Relaxed structures: Ba2ScBiO6

In Ba2ScBiO6, every Sc atom was replaced by Al, In or La. Each began in the structure of Ba2ScBiO6, and the atoms and the lattice relaxed within its symmetry.

Ba2ScBiO6 (R-3), relaxed in WC (SIESTA):
{"group": "R-3", "cell": {"a": 5.949, "c": 14.494}, "sites": [["Ba", "6c", 0, 0, 0.2501], ["Bi", "3a", 0, 0, 0], ["O", "18f", 0.0041, 0.4713, 0.2489], ["Sc", "3b", 0, 0, 0.5]]}

Ba2AlBiO6 (Fm-3m), relaxed in PBEsol (our DFT code):
{"group": "Fm-3m", "cell": {"a": 8.105}, "sites": [["Al", "4b", 0, 0, 0.5], ["Ba", "8c", 0.25, 0.25, 0.25], ["Bi", "4a", 0, 0, 0], ["O", "24e", 0, 0, 0.2603]]}

Ba2AlBiO6 (Fm-3m), relaxed in TM (VASP):
{"group": "Fm-3m", "cell": {"a": 8.14}, "sites": [["Al", "4b", 0, 0, 0.5], ["Ba", "8c", 0.25, 0.25, 0.25], ["Bi", "4a", 0, 0, 0], ["O", "24e", 0, 0, 0.2611]]}

Ba2AlBiO6 (Fm-3m), relaxed in WC (SIESTA):
{"group": "Fm-3m", "cell": {"a": 8.171}, "sites": [["Al", "4b", 0, 0, 0.5], ["Ba", "8c", 0.25, 0.25, 0.25], ["Bi", "4a", 0, 0, 0], ["O", "24e", 0, 0, 0.2621]]}

Ba2InBiO6 (R-3), relaxed in r2SCAN (our DFT code):
{"group": "R-3", "cell": {"a": 6.0, "c": 14.584}, "sites": [["Ba", "6c", 0, 0, 0.25], ["Bi", "3a", 0, 0, 0], ["In", "3b", 0, 0, 0.5], ["O", "18f", 0.0047, 0.5409, 0.7492]]}

Ba2InBiO6 (R-3), relaxed in TM (VASP):
{"group": "R-3", "cell": {"a": 6.024, "c": 14.598}, "sites": [["Ba", "6c", 0, 0, 0.2501], ["Bi", "3a", 0, 0, 0], ["In", "3b", 0, 0, 0.5], ["O", "18f", 0.004, 0.545, 0.7495]]}

Ba2InBiO6 (R-3), relaxed in HSE06 (our DFT code):
{"group": "R-3", "cell": {"a": 5.977, "c": 14.535}, "sites": [["Ba", "6c", 0, 0, 0.25], ["Bi", "3a", 0, 0, 0], ["In", "3b", 0, 0, 0.5], ["O", "18f", 0.0063, 0.5429, 0.7488]]}

Ba2InBiO6 (R-3), relaxed in WC (SIESTA):
{"group": "R-3", "cell": {"a": 6.073, "c": 14.543}, "sites": [["Ba", "6c", 0, 0, 0.2502], ["Bi", "3a", 0, 0, 0], ["In", "3b", 0, 0, 0.5], ["O", "18f", 0.0027, 0.5586, 0.7503]]}

Ba2LaBiO6 (R-3), relaxed in SCAN0 (VASP):
{"group": "R-3", "cell": {"a": 6.214, "c": 14.943}, "sites": [["Ba", "6c", 0, 0, 0.2471], ["Bi", "3a", 0, 0, 0], ["La", "3b", 0, 0, 0.5], ["O", "18f", 0.0248, 0.5762, 0.7467]]}

Ba2LaBiO6 (R-3), relaxed in WC (SIESTA):
{"group": "R-3", "cell": {"a": 6.289, "c": 14.98}, "sites": [["Ba", "6c", 0, 0, 0.2451], ["Bi", "3a", 0, 0, 0], ["La", "3b", 0, 0, 0.5], ["O", "18f", 0.0206, 0.5825, 0.7492]]}

Ba2AlBiO6 (R-3), held on the lattice of Ba2ScBiO6, relaxed in PBEsol (our DFT code):
{"group": "R-3", "cell": {"a": 5.904, "c": 14.426}, "sites": [["Al", "3b", 0, 0, 0.5], ["Ba", "6c", 0, 0, 0.2501], ["Bi", "3a", 0, 0, 0], ["O", "18f", 0.0129, 0.5066, 0.2468]]}

Ba2AlBiO6 (started in R-3), held on the lattice of Ba2ScBiO6, relaxed in r2SCAN (our DFT code):
{"group": "Fm-3m", "cell": {"a": 8.383}, "sites": [["Al", "4b", 0, 0, 0.5], ["Ba", "8c", 0.25, 0.25, 0.25], ["Bi", "4a", 0, 0, 0], ["O", "24e", 0, 0, 0.259]]}

Ba2AlBiO6 (started in R-3), held on the lattice of Ba2ScBiO6, relaxed in TM (VASP):
{"group": "R-3m", "cell": {"a": 5.944, "c": 14.552}, "sites": [["Al", "3b", 0, 0, 0.5], ["Ba", "6c", 0, 0, 0.25], ["Bi", "3a", 0, 0, 0], ["O", "18h", 0.0139, 0.507, 0.2465]]}

Ba2AlBiO6 (R-3), held on the lattice of Ba2ScBiO6, relaxed in HSE06 (our DFT code):
{"group": "R-3", "cell": {"a": 5.907, "c": 14.469}, "sites": [["Al", "3b", 0, 0, 0.5], ["Ba", "6c", 0, 0, 0.25], ["Bi", "3a", 0, 0, 0], ["O", "18f", 0.0088, 0.5053, 0.2478]]}
